Relaxed structures from a DFT study of Y on Hf's site near the interface of monoclinic HfO2(001) on amorphous SiO2

They can include metastable forms and reference structures, such as a clean host or a free molecule. Learned potentials proposed many of the starting structures, and made any amorphous part.

A periodic cell (Hf99O356Si78Y, net moment 1 μB), relaxed in HSE06:
534
Lattice="11.5873 11.5557 0 -11.3424 11.5557 0 0 0 26.6217" pbc="T T T"
O 0.529 4.072 0.047
O -0.985 1.829 0.096
O 2.915 8.691 0.098
O 7.94 8.845 0.125
O -3.538 8.867 0.105
O -7.995 11.329 0.116
O 3.432 11.332 0.082
O -0.857 13.4 0.094
O -5.389 15.671 0.138
O 0.615 15.652 0.07
O 3.003 20.206 0.102
O 1.175 6.72 0.184
O 1.294 18.302 0.213
O 6.28 15.693 0.306
O -1.836 5.292 0.546
O 0.605 9.286 0.502
O -8.594 13.829 0.513
O 2.897 13.866 0.507
O 0.709 20.871 0.494
O -3.902 11.863 0.596
O -1.775 16.894 0.566
Hf 5.616 11.338 0.71
Hf -5.774 11.399 0.666
O 7.524 11.718 0.729
O 6.122 6.392 0.78
O -6.015 7.026 0.772
Y 3.831 6.787 0.93
Hf -1.451 9.031 0.956
Hf 3.666 18.336 0.963
Hf -1.325 20.577 0.969
Hf 0.74 2.236 1.232
Hf 0.897 13.802 1.215
Hf -3.736 16.239 1.203
Hf -3.712 4.488 1.251
Hf 9.212 12.33 1.411
Hf -2.252 12.426 1.395
Hf 4.85 14.74 1.385
Hf 2.382 10.092 1.548
Hf -6.797 14.67 1.471
Hf 0.158 5.614 1.575
Hf -9.064 10.097 1.572
Hf 0.254 17.16 1.602
Hf 6.942 7.912 1.721
Hf -4.636 8.004 1.67
O 5.716 9.498 1.746
O -3.145 14.374 1.719
O 3.553 4.822 1.806
O -10.153 11.874 1.789
O 1.308 11.891 1.777
O 8.413 14.226 1.801
O 3.746 16.455 1.759
O -5.616 9.75 1.876
O -0.833 7.369 2.002
O -0.709 18.925 2.028
O -1.373 10.749 2.381
O 10.109 10.676 2.403
O -5.922 12.985 2.383
O 5.601 13.017 2.374
O 0.882 3.769 2.547
O -3.727 6.182 2.456
O 1.046 15.333 2.543
O -8.175 8.358 2.576
O 3.217 8.419 2.623
O -0.664 1.738 2.741
O 8.612 8.641 2.733
O -2.844 8.692 2.71
O 3.939 10.978 2.709
O -0.553 13.339 2.72
O -3.483 17.669 2.654
O -7.632 10.945 2.814
O -5.134 15.625 2.756
O 6.431 15.587 2.826
O 1.817 17.834 2.814
O 1.618 6.258 2.892
O -1.148 5.129 3.232
O 3.675 14.411 3.231
O 1.202 9.761 3.267
O 8.286 12.124 3.316
O -3.219 12.185 3.263
O -7.883 14.349 3.256
O -0.935 16.704 3.287
O 1.354 21.284 3.266
O 5.787 7.492 3.388
O -5.564 7.599 3.493
Hf 0.321 11.574 3.636
Hf -4.22 13.91 3.645
Hf 2.593 4.628 3.714
Hf -1.973 6.979 3.698
Hf 4.806 9.308 3.709
Hf -11.134 11.559 3.662
Hf 7.26 13.85 3.686
Hf 2.75 16.173 3.693
Hf -6.623 9.349 3.753
Hf -1.813 18.512 3.768
Hf 4.1 12.603 4.018
Hf 1.749 7.944 4.132
Hf -2.804 10.339 4.071
Hf 8.668 10.3 4.106
Hf -7.378 12.574 4.073
Hf 1.907 19.491 4.143
Hf -0.622 3.37 4.153
Hf -5.147 5.699 4.171
Hf -0.476 14.914 4.162
Hf -5.03 17.224 4.22
O 6.647 10.001 4.398
O -4.811 10.065 4.441
O -9.417 12.308 4.446
O 2.062 12.343 4.394
O -2.62 3.057 4.5
O 4.31 5.356 4.508
O -2.5 14.64 4.476
O 4.446 16.96 4.476
O -0.257 7.574 4.572
O -0.081 19.119 4.596
O -0.934 10.572 5.032
O -5.478 12.908 5.03
O 5.985 12.86 5.032
O 1.289 3.635 5.114
O -3.252 5.939 5.116
O 10.545 10.555 5.053
O 1.437 15.199 5.105
O 3.643 8.239 5.166
O -7.811 8.261 5.167
O -3.114 17.498 5.196
O -0.324 1.469 5.338
O 4.367 10.708 5.313
O -0.187 13.031 5.324
O 2.06 6.08 5.438
O -2.526 8.403 5.366
O -7.075 10.728 5.364
O 6.718 15.333 5.382
O -4.742 15.353 5.361
O 2.196 17.637 5.418
O -2.371 19.943 5.384
O 1.354 8.98 5.919
O -3.184 11.318 5.907
O 8.269 11.276 5.923
O -7.756 13.597 5.921
O 3.723 13.594 5.896
O 1.499 20.544 5.925
O -0.976 4.385 5.962
O -5.508 6.598 6.05
O 5.949 6.628 6.037
O -0.839 15.923 5.979
Hf 1.578 1.739 6.294
Hf -2.99 4.061 6.342
Hf -0.625 8.625 6.338
Hf -5.168 10.97 6.296
Hf 6.267 10.953 6.268
Hf 1.723 13.293 6.274
Hf 3.918 6.358 6.383
Hf -2.853 15.619 6.351
Hf 4.057 17.914 6.379
Hf -0.472 20.182 6.358
Hf 3.102 9.652 6.737
Hf -1.436 11.979 6.704
Hf 10.018 11.975 6.711
Hf -6.029 14.31 6.718
Hf 5.44 14.304 6.715
Hf 0.764 5.066 6.795
Hf -3.763 7.355 6.785
Hf -8.351 9.662 6.761
Hf 0.905 16.621 6.795
Hf -3.633 18.903 6.813
O 2.138 11.446 7.033
O -4.75 9.132 7.098
O 6.713 9.125 7.091
O -9.321 11.452 7.062
O -2.376 13.79 7.121
O 9.078 13.786 7.12
O 4.487 16.086 7.137
O 4.377 4.54 7.154
O -0.157 6.861 7.237
O -0.021 18.412 7.247
O -0.59 10.284 7.637
O 6.326 12.592 7.645
O 1.646 3.355 7.721
O -5.136 12.61 7.655
O 1.778 14.906 7.711
O -0.464 21.838 7.651
O -2.898 5.658 7.767
O -7.464 7.959 7.772
O 3.995 7.959 7.771
O -2.765 17.203 7.802
O 0.096 1.29 7.948
O -6.674 10.52 7.941
O 4.781 10.517 7.912
O 0.227 12.846 7.939
O 2.448 5.913 8.048
O -2.114 8.197 8.031
O -4.322 15.181 7.982
O 7.141 15.179 7.989
O 2.576 17.47 8.043
O -1.983 19.746 8.041
O 2.007 9.302 8.505
O -2.522 11.637 8.507
O 8.949 11.637 8.518
O -7.061 13.988 8.538
O 4.409 13.987 8.536
O 2.13 20.856 8.515
O -0.314 4.71 8.623
O -0.174 16.265 8.628
O -4.798 7.038 8.677
O 6.661 7.032 8.678
Hf -5.794 8.808 8.943
Hf 5.664 8.808 8.931
Hf -10.376 11.116 8.881
Hf 1.088 11.113 8.867
Hf -3.431 13.428 8.895
Hf 8.031 13.426 8.897
Hf 3.324 4.207 8.978
Hf 3.45 15.761 8.974
Hf -1.236 6.515 9.068
Hf -1.105 18.064 9.079
Hf 4.826 12.148 9.276
Hf -6.641 12.154 9.288
Hf 0.158 2.896 9.377
Hf -4.365 5.208 9.432
Hf -2.087 9.836 9.355
Hf 9.379 9.833 9.362
Hf 0.286 14.446 9.371
Hf -4.24 16.76 9.446
Hf 2.489 7.555 9.454
Hf 2.617 19.109 9.461
O -4.071 9.537 9.729
O 7.391 9.534 9.722
O -8.635 11.811 9.675
O 2.829 11.815 9.656
O -1.831 2.441 9.862
O 0.527 7.101 9.924
O -1.704 13.998 9.86
O -6.246 16.445 9.867
O 5.219 16.451 9.86
O 0.657 18.655 9.932
O -0.209 10.136 10.195
O 6.71 12.397 10.246
O -0.085 21.689 10.206
O 2.02 3.18 10.31
O -4.755 12.402 10.25
O 2.147 14.735 10.303
O -2.504 5.375 10.393
O -7.035 7.738 10.393
O 4.426 7.739 10.389
O -2.377 16.939 10.417
O 0.464 0.992 10.549
O -6.322 10.229 10.519
O 5.136 10.229 10.502
O 0.589 12.547 10.543
O -4.002 14.847 10.527
O 7.457 14.846 10.526
O 2.835 5.6 10.64
O 2.96 17.155 10.639
O -1.771 7.911 10.731
O -1.643 19.469 10.733
O 2.109 8.828 11.108
O 8.97 10.946 11.138
O -2.494 10.954 11.132
O -7.024 13.179 11.068
O 4.441 13.173 11.059
O 2.238 20.387 11.114
O -0.214 3.867 11.254
O -0.085 15.417 11.255
O -4.748 6.118 11.518
Hf -9.022 12.764 11.53
Hf 2.446 12.763 11.52
O -4.628 17.671 11.514
Hf -2.251 3.625 11.582
Hf 4.709 5.921 11.629
Hf -4.4 10.457 11.604
Hf 7.062 10.45 11.598
Hf -2.119 15.176 11.588
Hf 4.835 17.477 11.628
Hf 0.115 8.242 11.712
Hf 0.243 19.8 11.717
Hf -0.706 11.528 11.828
Hf 10.757 11.527 11.835
Hf -5.212 13.756 11.792
Hf 6.251 13.751 11.787
Hf -7.608 9.465 11.904
Hf 3.854 9.46 11.893
Hf 1.553 4.589 12.035
Hf 1.679 16.145 12.033
O -8.437 11.14 12.348
O 3.021 11.135 12.334
Hf -3.054 7.03 12.391
O 7.524 8.75 12.366
O -3.938 8.759 12.377
Hf -2.926 18.577 12.379
O -6.332 15.412 12.493
O 5.133 15.409 12.486
O 1.461 6.865 12.576
O 1.59 18.423 12.58
O -0.451 9.831 12.705
O -0.325 21.387 12.713
O 2.543 2.888 12.848
O -1.707 13.201 12.794
O 9.757 13.199 12.793
O 2.666 14.442 12.842
O -4.138 12.226 12.876
O 7.325 12.223 12.872
O -7.454 7.701 12.998
O 4.004 7.702 12.995
O -3.727 14.623 13.037
O 7.736 14.621 13.034
O -2.121 4.94 13.084
O -6.006 10.505 13.091
O 5.456 10.504 13.079
O -1.989 16.485 13.093
O -0.981 7.062 13.179
O -10.649 12.204 13.153
O 0.813 12.202 13.15
O -0.855 18.613 13.173
O 3.286 5.385 13.275
O 3.413 16.94 13.274
Si -7.345 14.66 13.543
Si 4.12 14.659 13.539
Si 2.716 6.877 13.591
O -6.559 13.154 13.597
O 4.902 13.152 13.592
Si -3.094 13.257 13.643
Si 8.368 13.255 13.639
Si 2.845 18.432 13.593
O 0.467 4.771 13.653
O 0.599 16.327 13.654
Si -0.884 5.572 13.938
Si -0.753 17.127 13.94
Si -6.307 11.609 14.236
Si 5.156 11.606 14.228
O 1.6 9.817 14.268
O 1.731 21.376 14.27
O -3.388 6.929 14.372
O -3.262 18.475 14.358
Si -10.636 11.278 14.468
Si 0.825 11.277 14.466
O 2.306 7.403 15.066
O -0.678 11.012 15.063
O 10.79 11.013 15.061
O -7.54 11.061 15.08
O 3.923 11.052 15.068
O -7.453 15.059 15.058
O 4.016 15.064 15.054
O 2.436 18.961 15.068
O -3.143 13.236 15.265
O 8.318 13.234 15.261
O -5.203 11.808 15.384
O 6.257 11.806 15.379
O -1.064 5.362 15.537
Si 1.617 8.796 15.538
O -0.926 16.927 15.54
Si 1.746 20.353 15.539
O -2.495 9.103 15.569
O 8.977 9.094 15.555
O -9.831 11.959 15.719
O 1.636 11.958 15.714
Si -3.228 7.655 15.783
Si -3.108 19.206 15.766
O 0.074 8.641 15.965
Si -1.107 9.767 16.019
O 0.202 20.198 15.961
Si -0.982 21.319 16.011
Si -4.45 12.944 16.232
Si 7.011 12.942 16.227
Si -8.564 11.128 16.308
Si 2.902 11.123 16.299
O -4.682 7.847 16.437
O 6.774 7.861 16.401
O -5.339 14.299 16.433
O 6.122 14.295 16.432
Si -6.735 15.138 16.487
Si 4.728 15.136 16.487
O -9.002 9.598 16.681
O 2.461 9.596 16.676
O 4.767 5.162 16.763
O 4.892 16.713 16.775
O -2.418 6.884 16.985
O -2.315 18.429 16.977
Si -1.201 5.83 17.075
Si -1.085 17.391 17.077
O -1.221 10.315 17.516
O 10.236 10.314 17.506
O -7.801 14.526 17.521
O 3.656 14.522 17.514
O 0.174 6.533 17.558
O -7.936 11.882 17.576
O 3.537 11.878 17.562
O 0.275 18.112 17.575
O -6.883 7.707 17.66
O 4.586 7.708 17.656
O -4.135 12.334 17.693
O 7.33 12.333 17.688
Si -5.375 8.313 17.799
Si 6.096 8.315 17.775
Si 4.212 6.149 17.926
O -5.139 9.899 17.883
O 6.328 9.9 17.873
Si 4.327 17.704 17.929
O 2.637 5.993 18.145
O 2.747 17.556 18.126
O -1.446 4.674 18.226
O -1.319 16.227 18.224
Si 3.205 13.244 18.373
Si -8.26 13.253 18.382
O 1.51 1.725 18.708
Si -4.426 11.087 18.716
Si 7.039 11.086 18.71
O 1.633 13.261 18.702
Si 1.208 6.36 18.778
Si 1.327 17.921 18.777
Si -1.394 10.586 19.082
Si 10.07 10.591 19.071
O 5.008 5.651 19.237
O -4.815 7.695 19.203
O 6.687 7.685 19.16
O 5.103 17.212 19.255
O -2.991 10.699 19.375
O 8.475 10.702 19.371
O -0.594 11.932 19.45
O 10.874 11.935 19.438
O 1.32 7.718 19.623
O 1.449 19.27 19.636
Si -0.755 4.38 19.696
O 0.653 5.18 19.731
O -7.358 13.288 19.703
O 4.108 13.283 19.693
Si -0.621 15.93 19.691
O 0.786 16.731 19.724
Si 0.39 1.473 19.854
O -0.714 9.39 19.94
O -5.506 11.398 19.872
O 5.96 11.393 19.867
Si 0.518 13.02 19.855
O -0.59 20.949 19.927
O -0.445 2.834 20.004
Si 6.173 6.427 20.03
O -0.311 14.386 19.998
Si -5.331 6.431 20.066
O -4.091 5.457 20.345
O -3.935 16.998 20.302
Si 0.732 8.915 20.505
O -9.64 10.121 20.459
O 1.826 10.12 20.457
Si 0.851 20.474 20.5
Si -6.515 12.344 20.694
Si 4.95 12.34 20.687
O -1.677 4.863 20.937
O -1.534 16.412 20.939
O 1.318 12.55 21.205
O -10.155 12.552 21.203
O -6.025 6.819 21.487
O 5.494 6.833 21.451
O -5.504 13.263 21.54
O 5.96 13.268 21.523
Si -3.007 16.564 21.549
Si -3.141 5.01 21.571
Si -9.262 11.235 21.585
Si 2.208 11.229 21.587
O -7.659 11.544 21.555
O 3.811 11.539 21.55
O -6.099 15.758 21.941
O 5.348 15.747 21.998
O 0.569 8.471 22.057
O 0.67 20.039 22.055
O -3.587 15.149 22.15
O 7.871 15.143 22.157
Si -5.093 14.567 22.373
Si 6.371 14.552 22.384
Si 5.029 5.705 22.515
Si 5.143 17.25 22.573
O -3.177 6.178 22.717
O -3.055 17.751 22.675
O 3.52 5.824 22.998
O -9.743 10.607 23.023
O 1.733 10.6 23.023
O 3.652 17.359 23.119
Si 0.772 9.32 23.418
Si 0.875 20.891 23.411
O -5.361 17.394 23.819
O -5.482 5.842 23.861
O 6.183 14.026 23.913
O -5.301 14.076 23.913
Si -4.085 6.601 24.008
O -0.667 9.805 23.951
Si -3.961 18.148 23.975
O -0.555 21.374 23.965
O 1.653 4.81 24.343
O 7.122 8.149 24.284
O -4.353 8.168 24.256
O -1.204 12.251 24.316
O 10.243 12.26 24.329
O -0.171 2.971 24.413
O -0.118 14.546 24.419
O 1.832 16.214 24.395
Si 3.189 5.244 24.488
O -3.17 10.403 24.476
O 8.281 10.4 24.497
O 1.364 8.403 24.602
O -7.786 12.952 24.624
O 3.648 12.993 24.586
Si 3.342 16.715 24.581
O 1.468 19.964 24.594
O -0.824 5.457 24.767
Si -1.644 10.758 24.789
Si 9.805 10.768 24.801
O -7.317 15.439 24.817
O -0.638 17.055 24.785
Si -6.568 14.035 24.894
Si 4.935 13.973 24.915
O 4.271 15.436 24.96
Si 0.322 4.373 25.065
Si 0.444 15.911 25.079
Si -0.37 1.607 25.203
Si -0.257 13.168 25.199
O -3.359 6.022 25.34
Si -4.184 9.422 25.281
Si 7.277 9.41 25.308
O -3.202 17.521 25.271
O 3.541 6.3 25.586
O -5.513 10.221 25.692
O 5.94 10.194 25.708
O -10.224 12.585 25.667
O 1.245 12.647 25.673
O 3.564 17.772 25.722
Si -1.811 6.199 25.797
Si -1.683 17.76 25.785
O -1.368 7.709 26.017
Si -8.601 12.622 25.982
Si 2.879 12.661 25.975
O -1.231 19.267 26.012
Si 1.451 8.194 26.201
Si 1.515 19.775 26.19
O -1.488 10.768 26.404
O 9.957 10.771 26.42
O 5.33 13.35 26.379
O -6.116 13.491 26.388
